Relaxed crystal structures

Sr4AuN2Cl (P2/m), relaxed in r2SCAN:
{"group": "P2/m", "cell": {"a": 6.799, "b": 3.887, "c": 7.526, "beta": 107.27}, "sites": [["Sr", "2m", 0.2294, 0, 0.6876], ["Sr", "2n", 0.2745, 0.5, 0.3142], ["Au", "1a", 0, 0, 0], ["N", "1f", 0, 0.5, 0.5], ["N", "1g", 0.5, 0, 0.5], ["Cl", "1e", 0.5, 0.5, 0]]}

Na2Sr2NI3 (R-3m), relaxed in r2SCAN:
{"group": "R-3m", "cell": {"a": 4.18, "c": 46.734}, "sites": [["Sr", "6c", 0, 0, 0.3607], ["Na", "6c", 0, 0, 0.1239], ["N", "3a", 0, 0, 0], ["I", "6c", 0, 0, 0.2522], ["I", "3b", 0, 0, 0.5]]}

K2Sr2NCl3 (R-3m), relaxed in r2SCAN:
{"group": "R-3m", "cell": {"a": 4.029, "c": 44.491}, "sites": [["Sr", "6c", 0, 0, 0.3628], ["K", "6c", 0, 0, 0.122], ["N", "3a", 0, 0, 0], ["Cl", "6c", 0, 0, 0.256], ["Cl", "3b", 0, 0, 0.5]]}

Sr4NI5 (C2/m), relaxed in r2SCAN:
{"group": "C2/m", "cell": {"a": 19.6, "b": 4.391, "c": 8.94, "beta": 103.44}, "sites": [["Sr", "4i", 0.4998, 0, 0.208], ["Sr", "4i", 0.1376, 0, 0.0722], ["N", "2a", 0, 0, 0], ["I", "2c", 0, 0, 0.5], ["I", "4i", 0.6679, 0, 0.343], ["I", "4i", 0.671, 0, 0.8267]]}
